Relaxed surfaces of Hf2KS4 (P21/m)

Miller indices refer to the conventional cell with roughly a = 6.3 Å, b = 7.2 Å, c = 8.1 Å, beta = 104.6°. A slab's termination, or an adsorbate's site, needn't be the most stable one. Unless it was free, the lattice is the bulk crystal's, which may come from another functional.

A (001) slab with Hf4S8 beyond the crystal's formula (8 Hf, 2 K and 16 S atoms), relaxed in r2SCAN:
26
Lattice="6.2771 0 0 0 7.2414 0 0 0 26.345" pbc="T T F"
S 2.15 1.81 7.822
S 5.294 3.627 7.815
S 2.156 5.431 7.831
S 5.294 7.235 7.815
Hf 4.257 1.81 9.223
Hf 1.104 0 9.253
Hf 1.104 3.621 9.253
Hf 4.25 5.431 9.253
S 0.068 1.81 10.741
S 0.049 5.431 10.749
S 3.208 0.01 10.757
S 3.208 3.611 10.757
K 2.069 5.431 13.13
K 4.39 1.81 13.215
S 0.132 1.81 15.596
S 3.251 3.63 15.589
S 0.113 5.431 15.604
S 3.251 7.232 15.589
Hf 5.354 0 17.092
Hf 2.209 1.81 17.092
Hf 5.354 3.621 17.092
Hf 2.202 5.431 17.122
S 1.165 0.006 18.531
S 4.303 1.81 18.514
S 1.165 3.615 18.531
S 4.308 5.431 18.523

A (001) slab with Hf4S8 beyond the crystal's formula (16 Hf, 6 K and 32 S atoms), relaxed in r2SCAN:
54
Lattice="7.2414 0 0 0 12.5542 0 0 0 31.0677" pbc="T T F"
K 1.81 12.48 7.986
S 3.638 0.986 10.162
S 7.224 0.986 10.162
S 1.81 4.116 10.162
S 5.431 4.114 10.168
S 3.624 7.262 10.162
S 7.238 7.262 10.162
S 1.81 10.392 10.18
S 5.431 10.407 10.182
Hf 1.81 2.038 11.612
Hf 5.431 2.05 11.638
Hf 3.624 5.17 11.604
Hf 7.238 5.17 11.604
Hf 1.81 8.27 11.603
Hf 5.431 8.296 11.612
Hf 3.633 11.445 11.65
Hf 7.23 11.445 11.65
S 0.011 3.076 13.122
S 3.609 3.076 13.122
S 1.81 6.196 13.102
S 5.431 6.223 13.102
S 0.009 9.339 13.121
S 3.612 9.339 13.121
S 1.81 12.488 13.105
S 5.431 12.514 13.122
K 5.431 4.212 15.484
K 5.431 10.49 15.493
K 1.81 1.884 15.584
K 1.81 8.16 15.575
S 3.632 3.019 17.946
S 7.23 3.019 17.946
S 1.81 6.136 17.946
S 3.63 9.311 17.946
S 7.232 9.311 17.946
S 5.431 6.161 17.963
S 1.81 12.427 17.966
S 5.431 12.453 17.966
Hf 1.81 4.045 19.43
Hf 0.012 7.205 19.417
Hf 3.609 7.205 19.417
Hf 0.003 0.926 19.464
Hf 3.618 0.926 19.464
Hf 5.431 4.058 19.456
Hf 1.81 10.354 19.455
Hf 5.431 10.38 19.464
S 1.81 1.982 20.9
S 5.431 1.98 20.905
S 0.017 5.109 20.906
S 3.604 5.109 20.906
S 1.81 8.242 20.885
S 5.431 8.258 20.888
S 0.004 11.388 20.906
S 3.617 11.388 20.906
K 5.431 6.17 23.081

A (001) slab (8 Hf, 4 K and 16 S atoms), relaxed in r2SCAN:
28
Lattice="6.2771 0 0 0 7.2414 0 0 0 31.0677" pbc="T T F"
K 0.055 1.81 8.086
S 5.275 3.645 10.148
S 5.275 7.217 10.148
S 2.173 1.81 10.153
S 2.144 5.431 10.153
Hf 4.257 1.81 11.624
Hf 1.1 3.638 11.632
Hf 4.218 5.431 11.639
Hf 1.1 7.224 11.632
S 3.192 0.014 13.124
S 0.066 1.81 13.097
S 3.192 3.607 13.124
S 0.032 5.431 13.111
K 2.053 5.431 15.483
K 4.405 1.81 15.585
S 3.266 3.634 17.944
S 3.266 7.228 17.944
S 0.149 1.81 17.956
S 0.115 5.431 17.971
Hf 5.359 0.017 19.435
Hf 2.24 1.81 19.429
Hf 5.359 3.604 19.435
Hf 2.202 5.431 19.444
S 1.183 0.024 20.919
S 4.315 1.81 20.914
S 1.183 3.596 20.919
S 4.286 5.431 20.915
K 0.126 5.431 22.981

A (001) slab with K2 beyond the crystal's formula (16 Hf, 10 K and 32 S atoms), relaxed in r2SCAN:
58
Lattice="7.2414 0 0 0 12.5542 0 0 0 31.2544" pbc="T T F"
K 5.431 8.5 7.946
K 1.81 6.091 8.071
K 1.81 12.506 8.103
S 3.639 0.983 10.245
S 7.223 0.983 10.245
S 1.81 4.084 10.247
S 5.431 4.12 10.238
S 3.642 7.269 10.218
S 7.22 7.269 10.218
S 1.81 10.383 10.238
S 5.431 10.413 10.266
Hf 1.81 2.008 11.717
Hf 5.431 2.043 11.723
Hf 3.636 5.162 11.714
Hf 7.226 5.162 11.714
Hf 1.81 8.3 11.706
Hf 0.001 11.448 11.74
Hf 3.62 11.448 11.74
Hf 5.431 8.313 11.764
S 0.01 3.077 13.213
S 3.611 3.077 13.213
S 1.81 6.205 13.169
S 5.431 6.223 13.202
S 0.017 9.349 13.224
S 3.604 9.349 13.224
S 1.81 12.483 13.211
S 5.431 12.516 13.207
K 5.431 4.2 15.577
K 5.431 10.503 15.584
K 1.81 1.895 15.677
K 1.81 8.147 15.671
S 3.631 3.018 18.041
S 7.232 3.018 18.041
S 1.81 6.134 18.048
S 5.431 6.167 18.043
S 3.638 9.301 18.03
S 7.224 9.301 18.03
S 1.81 12.427 18.052
S 5.431 12.445 18.085
Hf 0.015 0.933 19.54
Hf 3.605 0.933 19.54
Hf 1.81 4.052 19.531
Hf 5.431 4.088 19.538
Hf 3.622 7.202 19.514
Hf 7.24 7.202 19.514
Hf 1.81 10.337 19.49
Hf 5.431 10.349 19.549
S 1.81 1.976 21.016
S 5.431 2.012 21.008
S 0.019 5.113 21.009
S 3.602 5.113 21.009
S 1.81 8.237 20.988
S 5.431 8.267 21.017
S 0.021 11.381 21.037
S 3.6 11.381 21.037
K 5.431 0.005 23.184
K 5.431 6.144 23.151
K 1.81 10.15 23.309
